Relaxed structures: amorphous Ge15Te78Se7

A learned potential made each cell by melting and quenching, and DFT then relaxed it at 0 K.

A cell of the glass, with its volume free (15 Ge, 7 Se and 78 Te atoms), relaxed in r2SCAN+rVV10:
100
Lattice="15.1592 0 0 0 15.1592 0 0 0 15.1592" pbc="T T T"
Ge 1.085 8.285 0.045
Te 10.819 2.429 0.092
Te 13.358 1.286 0.245
Te 10.298 10.097 0.181
Te 8.513 13.97 0.435
Ge 12.48 8.998 1.067
Ge 4.102 6.108 1.215
Ge 6.142 14.324 1.395
Te 9.698 6.273 1.523
Ge 5.095 1.407 1.572
Te 4.266 8.705 1.808
Te 12.446 6.477 1.887
Te 9.52 0.927 2.031
Se 0.49 3.765 2.493
Te 1.41 8.686 2.584
Ge 13.96 2.09 2.657
Te 6.649 3.218 2.654
Te 9.173 9.391 2.816
Te 13.621 10.621 2.837
Te 11.874 12.763 2.811
Te 2.577 12.099 2.874
Se 3.357 1.017 3.182
Te 4.395 4.671 3.447
Te 11.837 3.298 3.53
Te 9.371 11.972 3.732
Se 6.289 13.775 3.741
Te 9.008 5.456 4.045
Ge 3.942 14.017 4.035
Te 14.78 0.113 4.136
Te 5.463 7.616 4.686
Ge 0.472 3.982 4.855
Te 6.002 10.319 5.028
Te 0.785 12.157 5.028
Te 1.785 6.105 5.587
Te 13.174 4.461 5.749
Te 9.694 7.689 5.66
Te 14.291 8.108 5.708
Te 12.024 14.726 5.725
Te 1.542 1.821 5.994
Te 11.966 9.85 6.332
Te 6.166 3.284 6.481
Te 1.16 9.831 6.538
Te 3.325 13.716 6.624
Te 9.237 14.884 6.596
Te 9.725 2.468 6.777
Te 8.917 11.581 7.134
Te 6.099 6.376 7.263
Te 4.635 10.672 7.544
Te 13.059 12.209 7.49
Te 3.396 3.304 7.643
Te 12.816 1.287 7.85
Te 9.109 6.032 7.842
Te 15.014 5.891 7.858
Te 5.593 14.787 7.867
Ge 6.618 12.403 8.161
Te 6.372 8.78 8.873
Te 14.82 14.843 8.932
Te 0.729 3.413 9.081
Te 12.096 5.939 9.086
Te 6.414 3.112 9.239
Te 13.61 9.971 9.281
Te 9.245 2.908 9.478
Ge 9.541 11.715 9.697
Te 2.324 7.912 10.091
Se 10.652 13.804 10.125
Te 10.747 9.382 10.316
Te 3.597 11.944 10.392
Te 12.409 3.718 10.631
Te 7.021 11.758 10.683
Te 3.113 0.614 11.236
Te 7.224 6.789 11.281
Te 14.947 11.367 11.258
Ge 1.457 4.401 11.396
Ge 2.122 10.116 11.443
Se 3.842 4.597 11.59
Te 0.293 6.738 11.638
Te 6.897 14.748 11.558
Te 13.913 14.941 11.583
Se 8.63 8.784 12.05
Te 9.496 14.366 12.37
Te 8.992 4.862 12.567
Ge 0.949 0.737 12.684
Ge 4.234 2.493 12.69
Te 6.814 2.266 12.789
Te 11.63 11.132 12.896
Te 10.928 6.82 13.039
Se 0.552 3.086 13.191
Ge 5.049 7.336 13.163
Te 12.832 4.838 13.256
Te 2.847 9.866 13.97
Te 14.008 9.072 14.08
Te 6.682 11.389 14.144
Te 12.619 13.242 14.438
Te 0.076 12.382 14.746
Te 6.156 5.48 14.883
Te 1.951 5.83 14.919
Te 6.685 8.612 14.964
Te 4.545 12.857 15.102
Te 1.295 14.899 15.132
Te 3.271 2.492 15.151

A cell of the glass, with its volume free (15 Ge, 7 Se and 78 Te atoms), relaxed in r2SCAN+rVV10:
100
Lattice="15.2495 0 0 0 15.2495 0 0 0 15.2495" pbc="T T T"
Te 7.324 9.316 0.113
Te 5.096 12.463 0.083
Ge 10.081 2.537 0.275
Se 13.523 14.595 0.418
Te 3.102 4.273 0.71
Te 5.904 1.35 0.822
Te 12.739 10.846 0.908
Te 11.532 4.519 1.205
Te 7.11 13.946 1.273
Te 5.331 5.894 1.534
Te 2.391 10.021 1.516
Te 8.874 11.257 1.549
Se 10.002 0.593 1.634
Te 8.228 7.418 1.956
Te 3.247 12.533 2.229
Te 2.091 1.022 2.729
Te 13.471 1.874 2.822
Te 12.307 7.818 2.824
Te 3.686 7.731 3.103
Te 14.762 11.108 3.078
Te 2.525 3.734 3.38
Te 5.783 2.213 3.535
Te 15.002 7.916 3.607
Ge 9.574 1.64 3.753
Te 8.041 3.764 3.805
Te 15.023 5.091 4.148
Te 9.979 13.134 4.068
Te 8.122 9.328 4.159
Te 15.229 0.137 4.257
Te 5.969 11.239 4.303
Te 11.331 6.111 4.762
Te 12.624 11.063 4.915
Te 11.798 2.254 4.998
Te 8.224 15.047 4.998
Te 4.685 13.99 5.351
Te 1.702 11.147 5.473
Te 12.479 13.647 5.861
Te 3.2 7.295 5.989
Ge 1.359 5.441 6.251
Te 7.821 6.971 6.295
Te 2.035 13.8 6.396
Te 2.383 2.95 6.576
Ge 6.77 11.134 6.785
Te 5.01 3.614 6.89
Te 12.046 7.819 7.02
Te 14.995 10.271 7.283
Te 9.337 10.987 7.334
Te 10.101 0.904 7.436
Te 8.938 4.531 7.381
Ge 9.593 8.393 7.613
Se 14.81 5.651 7.83
Te 6.092 13.49 7.757
Te 14.351 1.168 7.948
Te 5.555 9.056 7.863
Te 14.48 13.575 7.999
Te 3.79 11.089 8.815
Te 12.1 1.718 9.388
Te 1.573 9.606 9.431
Te 12.574 9.702 9.402
Te 8.202 1.114 9.514
Se 3.095 6.243 9.521
Te 4.662 4.198 9.666
Te 3.187 1.123 9.822
Ge 9.525 5.311 9.784
Ge 0.801 5.603 9.834
Te 9.002 7.9 10.208
Te 2.257 13.777 10.246
Te 7.798 12.21 10.303
Te 12.055 5.293 10.468
Se 0.354 3.468 10.782
Te 9.527 14.285 10.833
Ge 11.684 7.847 11.019
Se 15.102 7.293 11.267
Te 7.995 3.959 11.421
Se 14.326 15.212 11.878
Te 5.974 9.785 12.102
Te 12.385 12.704 12.063
Te 3.24 9.594 12.208
Ge 4.076 1.362 12.284
Te 5.898 12.76 12.344
Te 6.49 0.515 12.605
Ge 1.155 14.117 12.554
Te 7.078 6.281 12.696
Te 10.434 10.803 12.738
Te 3.968 3.959 12.83
Ge 1.277 4.064 12.874
Te 11.106 1.806 13.191
Ge 0.842 6.475 13.274
Te 12.162 8.659 13.57
Te 0.793 11.852 13.769
Ge 13.479 0.912 13.896
Te 3.13 7.473 14.039
Te 2.571 0.314 14.134
Ge 12.918 4.675 14.095
Ge 13.622 12.555 14.412
Te 9.273 5.976 14.535
Te 9.219 12.807 14.534
Te 15.029 2.915 14.821
Te 7.713 3.641 15.195
Te 14.358 6.779 15.151

A cell of the glass, with its volume free (15 Ge, 7 Se and 78 Te atoms), relaxed in r2SCAN+rVV10:
100
Lattice="15.2317 0 0 0 15.2317 0 0 0 15.2317" pbc="T T T"
Te 14.641 14.206 0.135
Te 10.235 4.44 0.186
Te 3.988 2.17 0.346
Te 2.773 9.485 0.691
Ge 6.381 3.075 0.773
Te 13.197 8.36 0.827
Ge 2.812 12.124 1.022
Te 5.296 13.071 1.034
Ge 4.004 6.522 1.274
Te 6.56 5.556 1.536
Te 11.172 0.088 1.655
Te 6.155 9.162 1.799
Te 14.013 10.816 1.797
Ge 9.906 2.418 1.939
Te 2.918 3.986 2.201
Se 7.632 1.77 2.35
Te 11.067 5.946 2.399
Te 8.632 10.279 2.534
Te 11.771 12.05 2.732
Te 0.526 1.933 2.894
Te 1.895 12.757 3.378
Te 1.625 8.983 3.549
Te 3.244 0 3.557
Te 14.754 5.505 3.62
Te 11.406 3.407 3.867
Te 14.261 14.863 3.878
Te 4.603 2.826 4.427
Te 9.066 7.178 4.435
Te 5.715 14.119 4.401
Te 11.485 0.471 4.485
Te 13.44 7.724 4.595
Te 7.409 4.952 4.757
Te 3.883 10.036 4.77
Te 1.993 6.008 4.869
Te 7.796 11.078 5.009
Te 5.085 7.549 5.259
Te 11.676 11.09 5.437
Te 14.399 11.181 6.009
Te 6.293 1.031 6.084
Te 0.292 0.173 6.288
Te 2.369 3.561 6.319
Te 11.885 6.513 6.576
Te 7.6 8.633 6.567
Te 9.541 1.63 7.015
Te 2.529 10.815 7.198
Te 12.222 2.78 7.386
Te 8.018 3.926 7.352
Ge 14.258 13.399 7.399
Te 11.74 13.874 7.717
Te 3.642 13.743 7.778
Se 7.542 12.579 7.891
Te 10.156 9.336 8.064
Te 15.047 3.888 8.157
Te 0.437 8.048 8.251
Ge 13.835 6.192 8.361
Te 5.171 0.769 8.668
Te 4.725 4.59 8.996
Te 4.821 9.838 9.022
Ge 5.432 12.376 9.061
Te 10.41 5.136 9.166
Te 12.625 0.762 9.279
Ge 8.745 11.095 9.377
Ge 15.226 13.503 9.739
Te 8.303 7.027 9.759
Se 12.843 10.342 9.769
Te 1.688 0.242 10.2
Ge 15.017 9.518 10.302
Te 1.551 11.463 10.306
Te 2.404 5.396 10.4
Se 12.548 6.072 10.393
Te 8.655 1.307 10.675
Te 6.642 5.096 10.911
Te 9.88 12.874 10.916
Te 6.946 10.037 11.011
Ge 12.228 11.912 11.433
Se 13.66 13.845 11.501
Te 5.933 12.978 11.572
Te 0.244 2.015 11.883
Te 3.486 7.543 11.921
Te 4.701 0.398 12.14
Te 10.686 2.103 12.392
Ge 2.59 3.475 12.469
Te 10.626 7.885 12.457
Te 15.108 8.269 12.574
Ge 7.113 1.076 12.765
Te 4.063 10.338 13.438
Te 13.83 4.967 13.463
Ge 12.77 8.957 13.553
Se 12.417 11.314 13.723
Te 10.756 14.908 13.694
Se 7.41 3.193 13.863
Te 4.811 6.125 13.963
Te 1.479 12.936 14.121
Te 8.545 11.092 14.19
Te 1.217 4.971 14.32
Te 8.905 8.304 14.545
Te 8.088 14.521 14.469
Te 0.381 1.609 15.08
Ge 6.077 10.886 15.052
Te 12.887 2.95 15.168

A cell of the glass, with its volume free (15 Ge, 7 Se and 78 Te atoms), relaxed in r2SCAN+rVV10:
100
Lattice="15.3672 0 0 0 15.3672 0 0 0 15.3672" pbc="T T T"
Te 5.213 13.77 0.211
Se 0.963 14.326 0.264
Te 6.498 7.787 0.505
Te 6.725 2.363 1.011
Te 12.704 12.695 1.042
Te 12.441 1.028 1.204
Te 13.653 7.207 1.238
Te 11.809 3.703 1.457
Te 8.106 4.694 1.498
Te 8.402 0.104 1.841
Te 10.783 10.164 1.82
Te 3.167 2.201 1.898
Ge 0.578 2.479 1.914
Ge 15.285 9.171 1.858
Te 5.843 11.592 1.93
Ge 1.946 6.071 2.241
Te 4.37 5.281 2.738
Se 5.188 7.764 2.691
Te 9.511 7.907 2.832
Te 14.535 0.581 3.04
Te 0.015 4.615 3.289
Se 1.549 8.185 3.309
Te 14.846 11.283 3.343
Te 3.501 12.035 3.297
Te 10.146 13.389 3.313
Ge 8.703 4.15 3.972
Te 11.33 4.005 4.166
Te 11.202 0.327 4.467
Te 7.367 1.969 4.484
Te 4.536 14.311 4.587
Te 6.803 9.828 4.77
Te 2.31 0.478 4.907
Te 11.227 8.079 5.114
Se 7.785 5.992 5.224
Te 14.766 2.314 5.809
Te 4.385 10.603 5.937
Te 13.863 10.736 5.901
Te 10.319 11.821 5.931
Te 1.978 6.14 6.07
Te 7.614 12.19 6.068
Te 13.399 6.31 6.307
Se 4.416 3.177 6.624
Ge 9.596 6.693 6.657
Ge 8.345 1.833 6.906
Te 10.497 0.349 7.132
Ge 1.499 14.759 7.178
Te 14.311 15.334 7.234
Ge 14.537 8.547 7.254
Te 1.822 12.202 7.415
Ge 3.711 5.17 7.708
Te 10.81 4.644 7.754
Te 15.262 4.291 7.906
Te 5.766 6.771 7.895
Te 6.688 0.163 8.074
Te 1.652 8.182 8.138
Se 8.422 3.782 8.324
Ge 4.713 1.802 8.542
Te 8.736 8.322 8.474
Te 5.626 10.632 8.654
Te 10.486 10.734 8.678
Te 13.433 10.005 9.222
Te 4.083 12.954 9.313
Te 2.56 0.506 9.362
Te 13.755 2.621 9.663
Te 11.888 13.189 9.691
Te 4.613 8.268 9.904
Te 2.909 4.74 10.173
Te 0.857 10.088 10.345
Te 9.207 1.006 10.36
Te 5.283 3.4 10.561
Te 13.553 6.765 10.743
Te 9.38 13.665 10.844
Te 7.784 5.945 11.233
Te 5.957 14.103 11.384
Te 14.307 4.284 11.808
Te 15.309 15.195 11.831
Te 9.717 7.888 11.911
Te 11.442 1.336 12.028
Te 0.116 8.128 12.209
Te 14.177 12.722 12.418
Te 6.125 10.459 12.741
Se 2.559 12.327 12.773
Te 11.052 3.94 12.932
Te 12.613 9.881 13.088
Te 3.799 0.914 13.178
Te 8.242 4.085 13.221
Te 10.122 11.096 13.188
Ge 4.877 12.657 13.231
Ge 1.871 14.53 13.443
Te 3.694 4.991 14.042
Te 4.575 8.595 14.02
Te 11.148 13.619 14.136
Te 10.06 6.92 14.558
Ge 2.637 2.689 14.703
Te 0.015 2.612 14.762
Te 8.284 13.86 14.95
Te 1.504 6.315 15.026
Ge 14.948 12.483 14.953
Ge 11.893 8.664 15.323
Te 1.168 10.378 15.268

A cell of the glass, with its volume free (15 Ge, 7 Se and 78 Te atoms), relaxed in r2SCAN+rVV10:
100
Lattice="15.1131 0 0 0 15.1131 0 0 0 15.1131" pbc="T T T"
Te 9.516 0.635 0.045
Ge 8.159 2.872 0.045
Ge 13.706 4.225 0.053
Te 1.178 3.995 0.308
Se 3.752 12.901 0.319
Te 4.233 1.602 0.43
Ge 11.978 1.523 0.578
Ge 7.508 10.667 0.679
Se 9.557 11.929 1.025
Ge 1.445 13.647 0.972
Te 3.536 7.568 1.298
Te 13.252 14.444 1.341
Ge 5.148 4.334 1.499
Te 0.245 8.421 1.597
Se 6.751 14.382 2.013
Te 12.432 3.52 2.238
Te 6.572 6.919 2.224
Te 10.284 8.146 2.326
Te 2.25 0.72 2.39
Ge 4.921 12.882 2.358
Te 7.267 2.962 2.501
Te 9.049 5.552 2.679
Te 2.422 9.862 2.706
Te 13.326 10.087 2.807
Te 5.863 10.489 2.785
Ge 8.695 13.225 2.851
Te 9.989 0.369 3.516
Se 3.747 4.01 3.495
Te 0.243 6.045 3.468
Ge 2.891 6.184 3.463
Te 14.258 0.468 3.637
Te 0.166 11.835 3.841
Te 12.212 7.406 4.375
Te 3.471 13.656 4.425
Te 8.348 11.728 4.949
Te 11.187 11.552 5.388
Te 11.936 14.983 5.396
Te 6.316 6.361 5.484
Te 3.619 7.419 5.678
Te 0.174 3.815 5.782
Te 11.44 5.065 5.851
Te 0.553 8.171 6.027
Te 4.203 11.399 6.095
Te 8.325 2.486 6.213
Te 7.669 14.854 6.176
Te 14.217 12.005 6.446
Te 11.354 9.065 6.621
Te 2.372 2.356 6.719
Te 1.115 14.962 6.852
Te 6.785 9.01 7.002
Te 5.217 4.78 7.539
Ge 0.017 5.926 7.496
Te 10.043 14.03 7.883
Te 0.934 10.202 8.009
Te 13.313 1.566 8.22
Te 12.552 6.047 8.187
Ge 5.339 12.322 8.281
Se 7.442 11.29 8.503
Te 5.748 14.944 8.469
Te 7.409 3.482 8.592
Te 8.423 7.587 8.73
Te 2.167 5.848 9.036
Te 12.143 12.524 9.384
Te 11.221 2.942 9.498
Te 10.69 10.136 9.464
Te 1.325 14.137 9.479
Te 3.238 9.067 9.606
Te 8.663 0.241 10.063
Te 14.185 8.621 10.518
Te 3.907 11.808 10.47
Te 14.102 0.321 10.569
Te 5.311 5.64 10.933
Te 6.883 8.008 11.02
Te 13.992 4.356 11.181
Te 10.552 6.863 11.308
Ge 1.389 4.982 11.373
Te 4.591 14.767 11.401
Te 11.015 0.864 11.517
Te 2.798 2.773 11.493
Te 8.606 10.82 11.493
Ge 1.475 8.637 11.579
Te 9.422 4.441 11.893
Ge 13.108 6.677 12.014
Te 13.651 12.497 12.099
Te 7.134 14.669 12.469
Se 1.828 6.724 12.954
Te 6.277 2.71 13.285
Te 4.789 9.1 13.501
Te 1.85 10.437 13.471
Te 6.25 11.405 13.53
Te 11.523 13.668 13.451
Te 10.249 9.966 13.586
Te 1.059 14.829 13.615
Se 12.931 2.505 13.712
Te 5.387 5.329 13.72
Ge 2.138 2.039 13.933
Te 14.25 10.676 14.171
Te 9.643 4.956 14.743
Te 12.966 6.693 14.652
Te 8.351 8.291 15.026

A cell of the glass, with its volume free (15 Ge, 7 Se and 78 Te atoms), relaxed in r2SCAN+rVV10:
100
Lattice="15.2176 0 0 0 15.2176 0 0 0 15.2176" pbc="T T T"
Ge 1.422 0.016 0.127
Te 3.47 6.488 0.603
Ge 13.635 7.818 0.611
Te 2.031 2.511 0.75
Te 13.067 2.247 0.958
Te 9.396 0.574 1.062
Ge 1.188 11.596 1.116
Se 14.933 5.87 1.303
Te 7.43 4.997 1.739
Te 10.983 5.98 1.668
Te 5.876 12.947 1.877
Te 4.428 1.755 1.974
Te 7.516 9.097 2.091
Ge 13.121 4.555 2.188
Te 1.533 14.036 2.436
Se 14.33 11.452 2.479
Ge 11.364 1.208 2.648
Te 4.884 5.336 2.701
Te 2.147 7.954 2.667
Ge 13.436 9.273 2.68
Te 3.256 10.474 2.703
Ge 7.889 14.38 2.746
Se 11.203 9.685 3.362
Ge 6.982 11.226 3.547
Te 12.232 14.158 3.574
Te 7.291 1.47 3.737
Ge 10.638 7.41 3.835
Te 1.481 4.524 4.237
Te 8.081 7.63 4.356
Te 8.984 12.701 4.406
Te 14.53 0.151 4.587
Se 14.565 8.281 4.58
Te 10.974 2.749 4.724
Te 13.656 3.901 4.659
Te 2.246 1.935 5.044
Te 3.529 13.752 5.351
Te 1.861 11.569 5.466
Te 5.568 10.273 5.574
Te 8.146 4.297 5.797
Te 13.222 12.071 5.916
Te 11.629 6.309 5.97
Te 5.832 1.176 6.096
Ge 13.613 9.537 6.409
Te 2.509 6.16 6.641
Te 5.866 5.703 6.97
Te 13.504 1.074 7.114
Te 11.236 8.795 7.262
Te 15.036 6.356 7.379
Te 7.709 10.301 7.41
Te 8.013 0.342 7.608
Te 11.051 11.98 7.554
Te 2.401 2.32 7.764
Te 4.694 13.718 7.942
Te 8.985 2.961 8.012
Te 0.777 12.142 8.097
Te 0.253 9.241 8.25
Te 0.528 0.396 8.57
Te 12.392 3.809 8.809
Te 5.458 3.888 8.938
Te 3.389 7.838 8.909
Te 3.457 11.494 9.021
Te 8.836 6.687 9.187
Te 14.922 4.709 9.652
Te 6.446 10.413 9.86
Te 10.486 14.912 9.926
Te 11.072 5.695 10.49
Te 2.879 5.809 10.67
Te 7.372 4.939 10.779
Te 10.446 10.719 10.761
Te 6.681 13.068 10.796
Te 13.58 13.306 10.814
Ge 9.285 13.019 11.252
Te 2.954 2.171 11.549
Te 3.212 14.666 11.468
Te 13.309 8.422 11.568
Te 6.85 1.146 11.74
Te 0.139 2.178 11.74
Te 9.525 1.779 11.954
Te 0.411 12.055 12.137
Te 3.241 9.697 12.511
Te 6.285 7.165 12.584
Te 1.745 7.371 12.753
Te 12.747 15.135 12.829
Te 12.594 4.621 13.318
Ge 10.138 10.049 13.277
Ge 14.145 10.205 13.266
Te 5.007 4.847 13.476
Se 9.497 13.519 13.599
Se 9.037 3.96 13.705
Ge 12.378 7.214 13.683
Te 9.777 7.484 13.662
Te 0.1 4.092 13.831
Te 3.415 13.961 14.165
Te 8.185 11.438 14.309
Te 5.201 9.217 14.403
Te 5.839 1.238 14.653
Ge 6.987 3.63 14.772
Te 12.131 10.932 14.765
Se 0.334 9.09 14.918
Te 14.172 14.256 14.97
